Relaxed surfaces of Ti4GaC3 (P63/mmc)

Miller indices refer to the conventional cell with roughly a = 3.1 Å, c = 23.4 Å. A slab's termination, or an adsorbate's site, needn't be the most stable one. Unless it was free, the lattice is the bulk crystal's, which may come from another functional.

A (0001) slab (6 C, 2 Ga and 8 Ti atoms), relaxed in r2SCAN with the first 9 atoms held:
16
Lattice="3.0803 0 0 -1.5401 2.6676 0 0 0 35.6826" pbc="T T F"
Ti 1.54 0.889 11.945
C 0 0 13.144
Ti 0 1.778 14.342
C 1.54 0.889 15.69
Ti 0 0 16.745
Ga 0 1.778 18.937
Ti 0 0 21.129
C 1.54 0.889 22.185
Ti 0 1.778 23.533
Ga 1.54 0.889 7.388
Ti 0 0 9.54
C 0 1.778 10.607
C 0 0 24.733
Ti 1.54 0.889 25.922
C 0 1.778 27.307
Ti 0 0 28.311

A (10-10) slab (24 C, 8 Ga and 32 Ti atoms), relaxed in r2SCAN:
64
Lattice="3.0803 0 0 0 23.1747 0 0 0 29.8164" pbc="T T F"
Ga 0 17.381 7.75
Ti 1.54 15.174 8.423
Ti 1.54 19.588 8.423
C 0 14.1 9.171
C 0 20.662 9.171
Ga 1.54 17.381 10.103
Ti 1.54 12.863 10.208
Ti 1.54 21.899 10.208
C 0 11.602 10.913
C 0 23.16 10.913
Ti 0 15.248 10.99
Ti 0 19.514 10.99
Ti 1.54 1.128 11.863
Ti 1.54 10.46 11.863
C 1.54 14.146 11.873
C 1.54 20.616 11.873
C 0 2.519 12.613
C 0 9.068 12.613
Ti 0 12.842 12.758
Ti 0 21.92 12.758
Ga 0 17.381 12.863
Ti 1.54 3.563 13.469
Ti 1.54 8.024 13.469
C 1.54 11.602 13.587
C 1.54 23.16 13.587
Ti 1.54 15.206 13.666
Ti 1.54 19.556 13.666
Ti 0 1.199 14.443
Ga 0 5.794 14.397
Ti 0 10.388 14.443
C 0 14.132 14.53
C 0 20.63 14.53
C 1.54 2.545 15.287
C 1.54 9.042 15.287
Ti 1.54 12.786 15.373
Ga 1.54 17.381 15.419
Ti 1.54 21.976 15.373
C 0 0.015 16.23
Ti 0 3.619 16.15
Ti 0 7.968 16.15
C 0 11.573 16.23
Ti 0 15.15 16.348
Ti 0 19.612 16.348
Ga 1.54 5.794 16.954
Ti 1.54 1.254 17.058
Ti 1.54 10.333 17.058
C 1.54 14.107 17.204
C 1.54 20.655 17.204
C 0 2.559 17.943
C 0 9.028 17.943
Ti 0 12.715 17.953
Ti 0 22.047 17.953
Ti 1.54 3.66 18.827
Ti 1.54 7.927 18.827
C 1.54 0.015 18.904
C 1.54 11.573 18.904
Ti 0 1.276 19.609
Ti 0 10.312 19.609
Ga 0 5.794 19.714
C 1.54 2.513 20.646
C 1.54 9.075 20.646
Ti 0 3.586 21.393
Ti 0 8.001 21.393
Ga 1.54 5.794 22.066

A (10-11) slab (24 C, 8 Ga and 32 Ti atoms), relaxed in r2SCAN with the first 38 atoms held:
64
Lattice="3.0803 0 0 1.5401 23.3277 0 0 0 29.9083" pbc="T T F"
C 3.08 10.901 11.737
Ti 1.54 21.324 12.042
Ti 3.08 14.479 12.149
C 3.08 1.716 12.47
Ti 1.54 9.609 12.483
Ti 3.08 18.835 12.65
C 1.54 13.329 12.912
C 3.08 22.413 13.062
C 3.08 8.169 13.213
Ti 1.54 2.663 13.474
Ti 3.08 11.888 13.641
C 1.54 19.782 13.654
Ti 1.54 7.018 13.975
Ti 3.08 0.174 14.082
Ga 3.08 16.454 14.166
C 1.54 10.596 14.387
Ga 3.08 4.739 14.608
Ti 3.08 21.019 14.692
Ti 1.54 14.174 14.799
C 1.54 1.411 15.12
Ti 3.08 9.304 15.133
Ti 1.54 18.53 15.3
C 3.08 13.024 15.562
C 1.54 22.108 15.712
C 1.54 7.864 15.863
Ti 3.08 2.358 16.124
Ti 1.54 11.583 16.291
C 3.08 19.477 16.304
Ti 3.08 6.713 16.625
Ti 3.08 23.196 16.733
Ga 1.54 16.149 16.816
C 3.08 10.291 17.037
Ga 1.54 4.434 17.258
Ti 1.54 20.714 17.342
Ti 3.08 13.869 17.449
C 3.08 1.106 17.77
Ti 1.54 8.999 17.784
C 1.54 12.719 18.212
Ti 3.08 19.439 7.649
C 1.54 20.502 8.3
Ga 3.08 16.976 8.972
Ti 3.08 21.616 9.532
Ti 1.54 14.741 9.603
Ti 1.54 19.137 10.016
C 3.08 13.574 10.215
C 1.54 22.78 10.398
C 3.08 20.137 11.027
Ti 1.54 12.226 11.125
Ti 1.54 0.466 11.514
Ga 1.54 16.77 11.469
C 3.08 21.752 18.41
C 3.08 7.601 18.513
Ti 1.54 2.082 18.781
Ti 3.08 11.279 18.86
Ti 1.54 6.407 19.273
Ti 1.54 22.943 19.264
C 1.54 10.041 19.713
Ga 3.08 4.149 19.87
Ti 3.08 8.707 20.3
C 1.54 0.73 20.446
C 1.54 7.351 21.202
Ti 3.08 1.735 21.295
Ti 3.08 6.18 21.8
Ga 1.54 3.883 22.189

A (10-12) slab (24 C, 8 Ga and 32 Ti atoms), relaxed in r2SCAN:
64
Lattice="3.0803 0 0 0 23.7809 0 0 0 29.3141" pbc="T T F"
Ti 0 18.839 7.686
C 1.54 19.798 8.467
Ga 0 16.348 8.756
Ti 1.54 14.127 9.138
C 0 12.911 9.625
Ti 0 20.783 9.794
Ti 1.54 18.31 10.071
Ti 1.54 11.469 10.34
C 0 10.081 10.749
C 1.54 21.85 10.727
C 0 19.185 11.176
Ga 1.54 15.888 11.261
Ti 1.54 8.765 11.43
Ti 0 13.607 11.657
C 0 7.246 11.868
Ti 0 22.772 11.893
C 1.54 12.334 12.247
Ti 1.54 20.264 12.304
Ti 1.54 6.051 12.479
Ti 0 17.761 12.721
Ti 0 10.878 12.826
C 1.54 0.171 12.89
Ga 0 3.716 13.013
C 1.54 9.496 13.365
C 0 21.324 13.363
C 1.54 18.644 13.778
Ti 0 1.085 13.886
Ti 0 8.134 13.943
Ga 0 15.31 14.021
Ti 1.54 12.969 14.211
Ti 1.54 22.358 14.436
C 1.54 6.656 14.475
C 0 11.739 14.839
Ti 0 19.818 14.878
Ti 0 5.426 15.103
Ga 1.54 3.085 15.293
Ti 1.54 10.261 15.371
Ti 1.54 17.309 15.428
C 0 23.531 15.536
C 0 8.898 15.949
C 1.54 20.852 15.951
Ga 1.54 14.679 16.301
C 0 18.223 16.424
Ti 1.54 7.517 16.488
Ti 1.54 0.634 16.594
Ti 0 12.343 16.835
Ti 0 21.912 17.01
C 0 6.061 17.067
C 1.54 11.148 17.446
Ti 1.54 19.404 17.421
Ti 1.54 4.788 17.657
Ti 0 9.63 17.884
Ga 0 2.507 18.053
C 1.54 22.991 18.138
C 1.54 8.314 18.565
C 0 20.325 18.588
Ti 0 6.926 18.974
Ti 0 0.085 19.243
Ti 1.54 21.392 19.52
C 1.54 5.483 19.689
Ti 0 4.267 20.176
Ga 1.54 2.047 20.558
C 0 22.378 20.847
Ti 1.54 23.337 21.628
